Relaxed point defects in CuBeGaSe3 (Cm)

Each is one defect in a periodic cell, named by the atoms that it adds and removes. Nearby atoms may have rearranged, and its site needn't be the most stable one. Unless it was free, the lattice is the bulk crystal's, which may come from another functional.

One Se vacancy (Be9Cu9Ga9Se26, charge -2), loosely relaxed in r2SCAN:
53
Lattice="-10.3908 0 -4.9383 0 11.5239 0 8.7108 5.762 -4.9571" pbc="T T T"
Cu -1.599 9.493 -9.772
Cu -1.612 13.361 -9.777
Cu -1.696 17.088 -9.813
Be -4.505 11.569 -8.166
Be 1.759 13.438 -8.159
Be -4.589 3.897 -8.116
Be -4.547 7.735 -8.093
Be 1.772 9.646 -8.147
Se -0.387 9.46 -7.717
Se -0.387 13.531 -7.741
Ga -1.246 4.697 -7.634
Ga -1.025 11.516 -6.563
Ga -7.522 1.895 -6.499
Ga 5.237 5.766 -6.489
Ga -0.988 7.086 -6.46
Ga -7.524 9.589 -6.511
Ga 5.264 9.604 -6.487
Ga 5.261 13.416 -6.482
Ga -7.519 5.733 -6.427
Se -3.371 3.915 -6.341
Se 2.83 5.747 -6.292
Se -3.432 11.543 -6.258
Se 2.887 13.453 -6.254
Se -3.47 7.701 -6.228
Se 2.89 9.579 -6.242
Cu -3.917 1.996 -5.005
Cu -4.02 5.737 -4.958
Cu 2.237 3.785 -4.9
Cu 2.307 7.64 -4.912
Cu -3.983 9.601 -4.937
Cu 2.341 11.497 -4.939
Se -6.308 1.98 -4.393
Se -0.073 3.898 -4.393
Se -6.366 9.62 -4.378
Se -6.355 5.78 -4.316
Se 6.331 5.826 -4.343
Se 6.38 9.637 -4.336
Se -0.001 11.559 -4.338
Se 6.375 13.501 -4.338
Se -0.001 7.702 -4.243
Be -6.462 11.561 -3.397
Be -0.463 2.033 -3.259
Be -0.506 9.616 -3.267
Be -0.436 5.714 -3.198
Se -2.751 1.92 -2.875
Se 3.559 3.833 -2.883
Se -2.754 5.749 -2.874
Se 3.595 7.654 -2.87
Se -2.765 9.608 -2.864
Se 3.621 11.512 -2.893
Se 0.516 9.516 -1.335
Se 0.523 1.81 -1.232
Se 0.526 5.687 -1.21

One Se vacancy (Be9Cu9Ga9Se26, charge -1, atomic moments summing to 0.7 μB), loosely relaxed in r2SCAN:
53
Lattice="-10.3908 0 -4.9383 0 11.5239 0 8.7108 5.762 -4.9571" pbc="T T T"
Cu -1.616 9.522 -9.832
Cu -1.623 13.356 -9.816
Cu -1.66 17.105 -9.682
Be 1.794 9.653 -8.153
Be -4.517 11.561 -8.18
Be 1.776 13.456 -8.162
Be -4.615 3.864 -8.12
Be -4.553 7.734 -8.112
Se -0.395 9.509 -7.781
Se -0.401 13.52 -7.784
Ga -1.25 4.559 -7.355
Ga -1.053 7.284 -6.559
Ga -7.525 1.89 -6.498
Ga 5.301 5.76 -6.47
Ga -7.493 9.596 -6.503
Ga 5.258 9.611 -6.486
Ga -1.06 11.528 -6.533
Ga 5.254 13.395 -6.483
Ga -7.524 5.73 -6.437
Se -3.44 3.86 -6.309
Se 2.9 5.748 -6.267
Se -3.453 11.526 -6.261
Se 2.883 13.45 -6.255
Se -3.478 7.703 -6.224
Se 2.887 9.578 -6.245
Cu -4.023 5.727 -4.977
Cu -3.947 13.46 -4.959
Cu 2.24 3.79 -4.914
Cu 2.321 7.643 -4.912
Cu -3.965 9.602 -4.906
Cu 2.354 11.495 -4.94
Se -0.091 3.917 -4.482
Se -6.324 1.976 -4.38
Se -6.344 9.625 -4.366
Se -6.366 5.792 -4.324
Se 6.36 5.804 -4.294
Se -0.01 7.689 -4.323
Se 6.379 9.63 -4.342
Se 0.013 11.559 -4.345
Se 6.372 13.488 -4.344
Be -6.389 11.565 -3.372
Be -0.479 2.034 -3.294
Be -0.461 5.721 -3.263
Be -0.489 9.608 -3.254
Se -2.742 1.926 -2.865
Se 3.539 3.825 -2.889
Se -2.761 5.744 -2.893
Se 3.595 7.656 -2.867
Se 3.62 11.512 -2.891
Se -2.738 9.589 -2.845
Se 0.513 5.704 -1.275
Se 0.545 9.563 -1.285
Se 0.516 1.812 -1.247

One Se vacancy (Be9Cu9Ga9Se26, charge -3, atomic moments summing to 0.6 μB), relaxed in r2SCAN:
53
Lattice="-10.3908 0 -4.9383 0 11.5239 0 8.7108 5.762 -4.9571" pbc="T T T"
Cu -1.625 9.548 -9.781
Cu -1.594 13.389 -9.726
Be 1.746 13.387 -8.174
Be -4.551 7.69 -8.109
Be 1.746 9.585 -8.149
Be -4.515 11.559 -8.139
Be -4.558 3.861 -8.02
Ga -0.44 5.524 -8.034
Se -0.428 9.531 -7.712
Se -0.37 13.616 -7.709
Ga -1.024 11.625 -6.597
Ga 5.222 5.759 -6.471
Ga -1.084 7.293 -6.489
Ga -7.499 9.537 -6.461
Ga 5.247 9.581 -6.488
Ga 5.26 13.379 -6.457
Ga -7.525 1.885 -6.442
Ga -7.527 5.689 -6.415
Se -3.316 3.855 -6.32
Se 2.844 5.681 -6.27
Se -3.512 7.662 -6.213
Se 2.865 9.546 -6.229
Se -3.427 11.546 -6.241
Se 2.883 13.413 -6.248
Cu -4.028 2.019 -5.015
Cu -4.016 5.639 -4.971
Cu 2.29 7.577 -4.919
Cu -3.907 9.588 -4.938
Cu 2.334 11.471 -4.912
Cu 2.241 15.275 -4.876
Se -0.083 3.883 -4.412
Se -6.269 9.507 -4.385
Se -0.024 11.572 -4.352
Se -6.385 1.869 -4.314
Se -6.354 5.713 -4.307
Se 6.321 5.774 -4.324
Se -0.036 7.689 -4.272
Se 6.36 9.619 -4.326
Se 6.379 13.479 -4.313
Be -0.479 2.063 -3.281
Be -0.501 9.608 -3.269
Be -6.82 11.369 -3.281
Be -0.444 5.673 -3.221
Se -2.777 1.911 -2.89
Se 3.566 3.798 -2.865
Se -2.757 5.725 -2.881
Se 3.58 7.608 -2.873
Se 3.608 11.489 -2.853
Se -2.745 9.583 -2.838
Se 0.492 1.878 -1.265
Se 0.522 9.517 -1.334
Se 0.508 5.739 -1.22
Cu -0.083 11.416 -0.058

One Cu vacancy (Be9Cu8Ga9Se27, charge -1), relaxed in r2SCAN:
53
Lattice="-10.3908 0 -4.9383 0 11.5239 0 8.7108 5.762 -4.9571" pbc="T T T"
Be -4.532 3.913 -8.195
Be 1.791 5.79 -8.188
Be -4.538 7.672 -8.194
Be 1.836 9.62 -8.207
Be -4.529 11.553 -8.196
Be 1.834 13.484 -8.206
Se -0.441 5.749 -7.889
Se -0.404 9.588 -7.848
Se -0.403 13.429 -7.838
Ga -7.526 1.91 -6.499
Ga -1.092 3.862 -6.521
Ga -7.488 5.758 -6.501
Ga -1.096 7.635 -6.516
Ga -7.54 9.595 -6.484
Ga 5.262 9.584 -6.496
Ga -1.098 11.5 -6.491
Ga 5.26 13.438 -6.49
Ga 5.27 5.75 -6.445
Se -3.468 3.821 -6.261
Se 2.887 5.756 -6.278
Se -3.474 7.67 -6.257
Se 2.888 9.588 -6.271
Se -3.472 11.505 -6.265
Se 2.885 13.434 -6.27
Cu -3.996 5.723 -4.935
Cu 2.36 7.643 -4.931
Cu -3.993 9.565 -4.921
Cu 2.376 11.487 -4.929
Cu -3.994 13.404 -4.926
Cu 2.369 15.341 -4.938
Se -6.354 1.948 -4.368
Se 0.011 3.882 -4.363
Se -6.358 5.792 -4.358
Se 0.005 7.718 -4.355
Se -6.352 9.639 -4.362
Se 6.384 9.625 -4.361
Se 0.021 11.56 -4.359
Se 6.389 13.486 -4.361
Se 6.406 5.792 -4.35
Be -0.481 1.967 -3.221
Be -0.499 5.796 -3.243
Be -0.485 9.632 -3.202
Se -2.745 1.907 -2.876
Se 3.619 3.834 -2.889
Se -2.746 5.754 -2.881
Se 3.611 7.689 -2.885
Se -2.749 9.598 -2.869
Se 3.631 11.51 -2.884
Se 0.533 1.821 -1.306
Se 0.535 5.755 -1.301
Se 0.521 9.71 -1.264
Cu 0.039 3.75 -0.031
Cu 0.046 7.715 -0.031

One Be vacancy (Be8Cu9Ga9Se27, charge -2), loosely relaxed in r2SCAN:
53
Lattice="-10.3908 0 -4.9383 0 11.5239 0 8.7108 5.762 -4.9571" pbc="T T T"
Cu -1.653 9.557 -9.876
Cu -1.649 13.417 -9.877
Cu -1.589 17.239 -9.81
Be -4.539 3.893 -8.182
Be -4.539 7.698 -8.186
Be -4.555 11.56 -8.164
Se -0.346 5.737 -7.787
Se -0.41 9.6 -7.82
Se -0.415 13.432 -7.813
Ga -1.136 3.888 -6.521
Ga -7.463 5.761 -6.529
Ga -1.129 7.6 -6.533
Ga 5.24 9.582 -6.511
Ga -1.133 11.511 -6.492
Ga 5.243 13.444 -6.509
Ga -7.429 1.959 -6.432
Se 2.879 5.734 -6.407
Ga 5.186 5.744 -6.42
Ga -7.42 9.545 -6.417
Se -3.498 7.695 -6.252
Se 2.874 9.595 -6.28
Se 2.875 13.423 -6.272
Se -3.501 3.818 -6.249
Se -3.502 11.516 -6.23
Cu 2.39 3.887 -5.002
Cu 2.382 7.553 -5.009
Cu -4.049 1.901 -4.89
Cu -4.006 5.738 -4.94
Cu -4.058 9.553 -4.88
Cu 2.385 11.481 -4.915
Se 0.009 3.869 -4.369
Se -6.37 5.817 -4.373
Se 0.012 7.708 -4.378
Se 6.371 9.644 -4.364
Se 0.01 11.552 -4.356
Se 6.376 13.478 -4.363
Se -6.367 2.028 -4.344
Se 6.435 5.795 -4.342
Se -6.375 9.62 -4.319
Be -6.859 3.885 -3.306
Be -0.492 5.79 -3.258
Be -6.862 7.738 -3.295
Be -0.506 1.96 -3.231
Be -0.498 9.613 -3.234
Se 3.608 7.676 -2.951
Se -2.74 1.899 -2.86
Se 3.609 3.848 -2.943
Se -2.744 5.755 -2.885
Se -2.733 9.604 -2.86
Se 3.616 11.516 -2.85
Se 0.564 1.9 -1.316
Se 0.552 5.747 -1.318
Se 0.57 9.59 -1.319

One Be vacancy (Be8Cu9Ga9Se27, charge -1, atomic moments summing to 0.8 μB), loosely relaxed in r2SCAN:
53
Lattice="-10.3908 0 -4.9383 0 11.5239 0 8.7108 5.762 -4.9571" pbc="T T T"
Cu -1.649 9.564 -9.879
Cu -1.652 13.422 -9.877
Cu -1.6 17.244 -9.813
Be -4.538 3.884 -8.184
Be -4.544 7.697 -8.186
Be -4.553 11.554 -8.166
Se -0.35 5.737 -7.799
Se -0.419 9.583 -7.816
Se -0.42 13.435 -7.815
Ga -1.125 3.886 -6.529
Ga -7.477 5.753 -6.518
Ga -1.126 7.587 -6.531
Ga 5.263 9.579 -6.497
Ga -1.111 11.505 -6.495
Ga 5.265 13.44 -6.5
Ga -7.438 1.947 -6.425
Se 2.883 5.74 -6.418
Ga 5.211 5.737 -6.428
Ga -7.433 9.542 -6.428
Se 2.879 9.604 -6.275
Se 2.881 13.446 -6.269
Se -3.499 3.825 -6.243
Se -3.5 7.701 -6.248
Se -3.488 11.52 -6.23
Cu 2.379 3.902 -4.999
Cu -4.005 5.751 -4.951
Cu 2.386 7.559 -5.03
Cu -4.048 1.914 -4.916
Cu -4.066 9.568 -4.903
Cu 2.387 11.501 -4.926
Se -0.003 3.871 -4.364
Se -6.361 5.808 -4.37
Se 0.009 7.713 -4.373
Se 6.383 9.639 -4.355
Se 0.013 11.555 -4.353
Se 6.378 13.474 -4.354
Se -6.355 2.025 -4.341
Se 6.427 5.792 -4.339
Se -6.38 9.606 -4.331
Be -6.874 3.879 -3.3
Be -0.499 5.793 -3.254
Be -6.87 7.725 -3.296
Be -0.504 1.951 -3.222
Be -0.497 9.615 -3.228
Se -2.747 1.901 -2.866
Se 3.612 3.845 -2.931
Se -2.754 5.75 -2.884
Se 3.605 7.661 -2.941
Se -2.739 9.596 -2.87
Se 3.617 11.522 -2.851
Se 0.561 1.9 -1.304
Se 0.542 5.753 -1.314
Se 0.563 9.593 -1.309

One Ga vacancy (Be9Cu9Ga8Se27, charge -3), relaxed in r2SCAN:
53
Lattice="-10.3908 0 -4.9383 0 11.5239 0 8.7108 5.762 -4.9571" pbc="T T T"
Cu -1.666 9.546 -9.88
Cu -1.671 13.429 -9.879
Be -4.474 3.99 -8.226
Be -4.464 7.565 -8.231
Be 1.856 9.623 -8.181
Be -4.512 11.542 -8.213
Be 1.857 13.498 -8.173
Be 1.801 5.798 -8.039
Se -0.464 5.767 -7.862
Se -0.403 9.595 -7.82
Se -0.404 13.457 -7.819
Ga -7.471 1.93 -6.473
Ga -1.137 3.868 -6.47
Ga -7.47 5.742 -6.528
Ga -1.144 7.654 -6.462
Ga -7.469 9.54 -6.469
Ga -1.122 11.521 -6.47
Se 3.019 5.736 -6.348
Se 2.93 9.577 -6.272
Se -3.491 11.513 -6.251
Se 2.929 13.428 -6.265
Se -3.502 3.81 -6.24
Se -3.505 7.714 -6.232
Cu 2.381 3.904 -5.03
Cu 2.376 7.536 -5.016
Cu -3.973 5.74 -4.925
Cu 8.6 5.716 -4.93
Cu 2.379 11.476 -4.944
Cu -3.94 1.884 -4.838
Cu -3.944 9.578 -4.804
Se 6.278 5.774 -4.456
Se 0.04 3.893 -4.363
Se -6.362 5.8 -4.36
Se 0.034 7.721 -4.357
Se 6.364 9.61 -4.378
Se 0.014 11.558 -4.351
Se 6.361 13.482 -4.369
Se -6.353 1.947 -4.333
Se -6.357 9.653 -4.325
Be -0.6 2.006 -3.251
Be -0.527 5.805 -3.26
Be -0.623 9.602 -3.233
Se 3.618 3.826 -2.924
Se -2.741 5.771 -2.859
Se 3.622 7.657 -2.933
Se 3.63 11.505 -2.874
Se -2.716 1.808 -2.817
Se -2.745 9.747 -2.766
Ga -3.388 3.72 -1.636
Ga -3.389 7.802 -1.627
Se 0.544 1.894 -1.335
Se 0.542 5.752 -1.316
Se 0.542 9.607 -1.325

One Ga vacancy (Be9Cu9Ga8Se27, charge -2, atomic moments summing to 0.8 μB), relaxed in r2SCAN:
53
Lattice="-10.3908 0 -4.9383 0 11.5239 0 8.7108 5.762 -4.9571" pbc="T T T"
Cu -1.668 9.551 -9.878
Cu -1.669 13.436 -9.881
Be -4.458 3.989 -8.231
Be -4.462 7.564 -8.226
Be 1.841 9.613 -8.183
Be -4.511 11.543 -8.216
Be 1.849 13.491 -8.188
Be 1.798 5.794 -8.086
Se -0.462 5.766 -7.86
Se -0.409 9.595 -7.82
Se -0.402 13.448 -7.825
Ga -7.48 1.911 -6.47
Ga -1.126 3.857 -6.484
Ga -7.478 5.749 -6.514
Ga -1.143 7.659 -6.463
Ga -7.482 9.541 -6.475
Ga -1.12 11.52 -6.469
Se 2.979 5.709 -6.325
Se 2.925 9.582 -6.265
Se -3.492 11.517 -6.254
Se 2.941 13.442 -6.275
Se -3.49 3.822 -6.241
Se -3.503 7.715 -6.227
Cu 2.361 7.539 -5.061
Cu 2.384 11.495 -4.954
Cu 2.371 15.385 -4.993
Cu -3.924 1.903 -4.861
Cu -3.974 5.748 -4.93
Cu 8.598 5.723 -4.928
Cu -3.933 9.591 -4.817
Se 6.272 5.779 -4.463
Se 0.031 3.902 -4.357
Se -6.358 5.787 -4.353
Se 6.368 9.608 -4.366
Se 6.369 13.485 -4.364
Se -6.341 1.937 -4.335
Se 0.031 7.728 -4.35
Se -6.352 9.643 -4.34
Se 0.019 11.562 -4.35
Be -0.593 1.98 -3.242
Be -0.527 5.812 -3.244
Be -0.623 9.612 -3.227
Se 3.634 3.826 -2.892
Se -2.747 5.765 -2.862
Se 3.621 7.656 -2.926
Se 3.628 11.502 -2.874
Se -2.733 1.814 -2.829
Se -2.75 9.755 -2.768
Ga -3.374 3.723 -1.617
Ga -3.355 7.802 -1.624
Se 0.537 1.897 -1.327
Se 0.539 5.754 -1.306
Se 0.535 9.615 -1.321

One interstitial Se atom (Be9Cu9Ga9Se28, charge -2), loosely relaxed in r2SCAN:
55
Lattice="-10.3908 0 -4.9383 0 11.5239 0 8.7108 5.762 -4.9571" pbc="T T T"
Cu -1.637 13.522 -9.835
Se -0.042 6.077 -8.252
Be -4.702 3.965 -8.171
Be -4.513 7.78 -8.212
Be -4.503 11.617 -8.229
Se -0.26 13.487 -7.905
Se -0.362 9.587 -7.83
Se -1.971 4.858 -6.97
Ga -1.103 7.429 -6.584
Ga 5.299 9.637 -6.559
Ga -0.98 11.585 -6.633
Ga -7.468 2.003 -6.538
Ga -7.517 5.799 -6.519
Ga 5.332 5.845 -6.475
Ga -7.436 9.654 -6.542
Ga 5.343 13.498 -6.53
Se 2.969 5.853 -6.371
Se -3.396 11.53 -6.359
Se 2.97 13.455 -6.351
Se -3.474 7.829 -6.288
Se 2.93 9.64 -6.34
Se -4.14 3.988 -6.103
Ga -1.436 14.376 -5.744
Cu 2.457 15.405 -5.169
Cu 2.389 7.71 -4.991
Cu 2.412 11.523 -4.986
Cu -3.7 13.451 -5.033
Cu -10.293 3.867 -4.926
Cu -4.101 6.028 -4.852
Cu -3.926 9.693 -4.932
Se -6.186 2.084 -4.492
Se 6.414 5.844 -4.354
Se -6.42 5.878 -4.372
Se 0.034 7.72 -4.436
Se -6.259 9.69 -4.437
Se 6.414 9.702 -4.418
Se 0.077 11.592 -4.418
Se 0.265 3.996 -4.272
Se 6.39 13.583 -4.346
Be -6.635 11.673 -3.399
Be -0.387 2.092 -3.34
Be -6.887 3.913 -3.302
Be -0.409 5.813 -3.262
Be -6.842 7.776 -3.313
Be -0.442 9.667 -3.345
Se 3.482 3.917 -3.032
Se -2.668 1.951 -2.885
Se -2.689 5.811 -2.931
Se 3.635 7.717 -2.94
Se -2.677 9.673 -2.896
Se 3.651 11.589 -2.935
Se 0.562 1.982 -1.374
Se 0.584 9.621 -1.396
Se 0.519 5.859 -1.274
Cu 0.058 11.545 -0.147

One interstitial Se atom (Be9Cu9Ga9Se28, charge -1, atomic moments summing to 0.7 μB), loosely relaxed in r2SCAN:
55
Lattice="-10.3908 0 -4.9383 0 11.5239 0 8.7108 5.762 -4.9571" pbc="T T T"
Cu -1.649 13.495 -9.826
Se -0.024 6.134 -8.268
Be -4.518 7.787 -8.228
Be -4.491 11.618 -8.221
Se -0.333 9.58 -7.866
Se -0.324 13.416 -7.846
Se -1.96 4.943 -7.068
Ga -1.066 7.512 -6.596
Ga -0.97 11.481 -6.595
Ga -7.423 1.992 -6.537
Ga -7.509 5.813 -6.526
Ga 5.307 5.821 -6.513
Ga -7.437 9.642 -6.527
Ga 5.3 9.659 -6.549
Ga 5.32 13.503 -6.523
Se 2.951 5.829 -6.358
Se -3.457 7.842 -6.312
Se 2.935 9.635 -6.327
Se -3.371 11.538 -6.334
Se 2.948 13.452 -6.323
Se -4.116 4.015 -6.119
Ga -1.426 14.527 -5.888
Cu -3.547 13.526 -5.077
Cu 2.374 15.39 -5.138
Cu 2.391 7.698 -4.991
Cu 2.411 11.515 -4.968
Cu -10.301 3.888 -4.939
Cu -4.115 6.059 -4.869
Cu -3.947 9.681 -4.936
Se -6.129 2.073 -4.491
Se -6.434 5.896 -4.366
Se 6.389 5.859 -4.4
Se 0.037 7.706 -4.434
Se -6.277 9.669 -4.413
Se 6.421 9.71 -4.415
Se 0.071 11.581 -4.387
Se 0.157 3.897 -4.267
Se 6.38 13.584 -4.345
Be -6.62 11.658 -3.391
Be -6.838 3.911 -3.303
Be 5.687 3.967 -3.273
Be -0.465 5.811 -3.275
Be -6.867 7.785 -3.264
Be -0.45 9.647 -3.319
Be -0.37 2.023 -3.228
Se 3.471 3.92 -3.032
Se -2.641 1.962 -2.866
Se -2.719 5.824 -2.937
Se 3.635 7.725 -2.943
Se -2.689 9.659 -2.908
Se 3.664 11.571 -2.924
Se 0.584 9.598 -1.376
Se 0.609 1.976 -1.319
Se 0.521 5.852 -1.309
Cu 0.04 11.52 -0.15

One interstitial Be atom (Be10Cu9Ga9Se27, charge +2), loosely relaxed in r2SCAN:
55
Lattice="-10.3908 0 -4.9383 0 11.5239 0 8.7108 5.762 -4.9571" pbc="T T T"
Cu -1.65 13.4 -9.866
Cu -1.646 17.253 -9.876
Cu -1.777 9.569 -9.694
Be -4.551 3.88 -8.207
Be 1.874 5.775 -8.199
Be 1.88 13.506 -8.193
Se -0.37 5.722 -7.855
Se -0.366 13.476 -7.847
Se -0.471 9.605 -7.695
Be -2.85 9.58 -7.325
Ga -7.513 1.947 -6.469
Ga -1.067 3.836 -6.456
Ga -7.508 5.726 -6.471
Ga 5.231 5.737 -6.513
Ga -7.472 9.595 -6.477
Ga 5.237 13.458 -6.506
Ga -0.949 7.535 -6.391
Ga -0.954 11.663 -6.394
Se -3.454 3.832 -6.292
Se 2.88 5.745 -6.26
Se -3.411 7.662 -6.341
Se -3.414 11.55 -6.336
Se 2.885 13.442 -6.257
Se 2.856 9.598 -6.245
Cu -3.934 9.588 -5.003
Cu -4.015 1.988 -4.881
Cu 2.384 7.631 -4.929
Cu 2.383 11.513 -4.925
Cu 2.376 15.333 -4.922
Cu -4.039 5.563 -4.828
Se -6.356 1.955 -4.35
Se 6.385 5.773 -4.397
Se -6.292 9.641 -4.374
Se 6.247 9.647 -4.357
Se 6.386 13.509 -4.387
Se 0.038 3.887 -4.317
Se -6.359 5.802 -4.345
Se 0.067 7.706 -4.254
Se 0.061 11.592 -4.253
Be -6.741 3.876 -3.278
Be 5.768 7.624 -3.313
Be 5.771 11.658 -3.302
Be -0.48 2.003 -3.178
Be -0.475 5.771 -3.175
Be -0.495 9.646 -3.192
Se -2.727 1.9 -2.885
Se 3.613 3.838 -2.878
Se -2.726 5.778 -2.875
Se 3.589 7.654 -2.864
Se -2.731 9.602 -2.904
Se 3.59 11.547 -2.856
Ga -3.526 3.833 -1.686
Se 0.558 9.584 -1.271
Se 0.518 1.956 -1.222
Se 0.525 5.701 -1.227

One interstitial Be atom (Be10Cu9Ga9Se27, charge +1, atomic moments summing to 0.7 μB), loosely relaxed in r2SCAN:
55
Lattice="-10.3908 0 -4.9383 0 11.5239 0 8.7108 5.762 -4.9571" pbc="T T T"
Cu -1.645 13.393 -9.863
Cu -1.644 17.253 -9.866
Cu -1.738 9.558 -9.744
Be -4.54 3.861 -8.223
Be 1.88 5.779 -8.193
Be -4.565 7.635 -8.198
Be -4.569 11.618 -8.21
Be 1.884 13.496 -8.197
Se -0.365 5.726 -7.84
Se -0.361 13.47 -7.838
Se -0.516 9.603 -7.69
Be -2.917 9.588 -7.292
Ga 5.122 9.683 -6.601
Ga 5.274 13.439 -6.556
Ga -7.503 1.921 -6.487
Ga -1.078 3.835 -6.457
Ga -7.514 5.723 -6.491
Ga 5.265 5.778 -6.527
Ga -7.45 9.581 -6.487
Ga -0.951 7.545 -6.371
Ga -0.956 11.652 -6.377
Se -3.465 3.82 -6.298
Se 2.907 5.731 -6.264
Se -3.397 7.642 -6.264
Se 2.703 9.576 -6.273
Se -3.403 11.575 -6.279
Se 2.914 13.431 -6.272
Cu -3.919 9.594 -4.965
Cu -4.042 2.01 -4.853
Cu -4.073 5.583 -4.878
Cu 2.398 7.617 -4.942
Cu 2.389 11.503 -4.942
Cu 2.372 15.316 -4.934
Se -6.385 1.958 -4.352
Se -6.389 5.788 -4.356
Se 6.387 5.77 -4.383
Se -6.287 9.639 -4.372
Se 6.384 13.483 -4.401
Se 0.03 3.889 -4.324
Se 6.326 9.617 -4.251
Se 0.096 7.726 -4.25
Se 0.076 11.606 -4.245
Be -6.869 3.872 -3.27
Be -0.518 1.995 -3.183
Be -0.493 5.807 -3.207
Be -0.477 9.661 -3.189
Se -2.705 5.858 -2.996
Se -2.73 1.902 -2.89
Se 3.619 3.825 -2.892
Se 3.619 7.642 -2.876
Se -2.706 9.623 -2.883
Se 3.617 11.526 -2.877
Se 0.519 5.706 -1.253
Se 0.579 9.585 -1.265
Se 0.527 1.94 -1.242

One interstitial Ga atom (Be9Cu9Ga10Se27, charge +3), loosely relaxed in r2SCAN:
55
Lattice="-10.3908 0 -4.9383 0 11.5239 0 8.7108 5.762 -4.9571" pbc="T T T"
Be -4.552 7.671 -8.157
Be 1.607 9.652 -8.204
Be -4.558 11.598 -8.17
Be 1.807 13.55 -8.193
Be 1.811 17.26 -8.202
Se -0.407 5.765 -7.868
Se -0.424 13.43 -7.868
Se -0.524 9.586 -7.83
Ga -1.019 3.835 -6.526
Ga 5.225 5.694 -6.478
Ga -1.109 7.634 -6.472
Ga -7.51 9.597 -6.503
Ga -1.106 11.536 -6.483
Ga 5.227 13.509 -6.479
Se 2.94 9.581 -6.356
Ga 5.44 9.6 -6.355
Se -3.441 3.819 -6.339
Se 2.863 5.761 -6.294
Se 2.865 13.447 -6.286
Se -3.495 7.655 -6.217
Se -3.486 11.474 -6.248
Cu 2.373 7.653 -4.978
Cu 2.385 11.478 -5.03
Cu 2.347 15.353 -4.983
Cu -4.016 5.755 -4.944
Cu -4.019 9.552 -4.908
Cu -4.017 13.328 -4.95
Se -6.466 1.959 -4.429
Se 0.013 3.892 -4.371
Se -6.467 5.817 -4.394
Se 6.378 5.799 -4.372
Se 0.046 7.738 -4.373
Se -6.362 9.645 -4.38
Se 0.043 11.546 -4.383
Se 6.376 13.486 -4.365
Se 6.432 9.637 -4.24
Ga -4.636 3.796 -3.846
Be 5.812 3.881 -3.316
Be -0.463 5.821 -3.274
Be -0.501 9.642 -3.262
Be -0.455 13.474 -3.3
Se -2.708 1.9 -2.857
Se 3.601 3.84 -2.945
Se 3.61 7.699 -2.926
Se -2.742 9.608 -2.897
Se 3.607 11.491 -2.946
Se -2.705 5.791 -2.816
Ga 2.86 5.762 -1.66
Ga 2.852 13.428 -1.698
Se 0.518 1.875 -1.335
Se 0.521 5.743 -1.323
Se 0.522 9.583 -1.328
Cu 0.016 3.779 -0.049
Cu 0.001 7.65 -0.02
Cu 0.002 11.458 0

One interstitial Ga atom (Be9Cu9Ga10Se27, charge +1), relaxed in r2SCAN:
55
Lattice="-10.3908 0 -4.9383 0 11.5239 0 8.7108 5.762 -4.9571" pbc="T T T"
Cu -1.642 13.428 -9.859
Ga -2.183 7.695 -8.888
Be 1.879 5.78 -8.194
Be 1.888 9.665 -8.194
Be -4.524 11.612 -8.171
Be 1.862 13.481 -8.19
Be -4.528 15.331 -8.169
Be -4.564 7.711 -8.107
Se -0.339 5.67 -7.779
Se -0.331 9.677 -7.796
Se -0.378 13.437 -7.844
Ga -7.363 1.913 -6.488
Ga -1.102 3.771 -6.469
Ga -7.423 5.744 -6.494
Ga 5.244 5.725 -6.543
Ga -1.14 7.667 -6.459
Ga -7.431 9.6 -6.487
Ga 5.248 9.617 -6.544
Ga -1.098 11.563 -6.483
Ga 5.264 13.431 -6.496
Se 2.895 5.739 -6.261
Se 2.899 9.595 -6.258
Se -3.464 11.51 -6.255
Se 2.901 13.427 -6.26
Se -3.468 3.811 -6.249
Se -3.546 7.65 -6.128
Cu 2.382 7.646 -4.955
Cu -4.005 5.667 -4.884
Cu -4.001 9.6 -4.901
Cu -10.333 11.351 -4.946
Cu 2.379 11.493 -4.933
Cu -3.981 13.398 -4.913
Cu 2.377 15.319 -4.938
Se 0.031 3.868 -4.355
Se 6.307 5.713 -4.377
Se 0.035 7.719 -4.377
Se 6.334 9.717 -4.389
Se 0.029 11.559 -4.36
Se 6.407 13.476 -4.368
Se -6.331 1.96 -4.325
Se -6.338 5.804 -4.347
Se -6.341 9.639 -4.346
Be -0.517 1.953 -3.292
Be -0.491 5.795 -3.28
Be -0.497 9.639 -3.274
Se -2.733 1.91 -2.867
Se 3.645 3.824 -2.907
Se -2.714 5.766 -2.888
Se 3.627 7.679 -2.905
Se -2.718 9.581 -2.888
Se 3.641 11.52 -2.899
Se 0.632 1.934 -1.408
Se 0.594 5.834 -1.37
Se 0.584 9.548 -1.364
Cu 0.091 3.982 -0.068
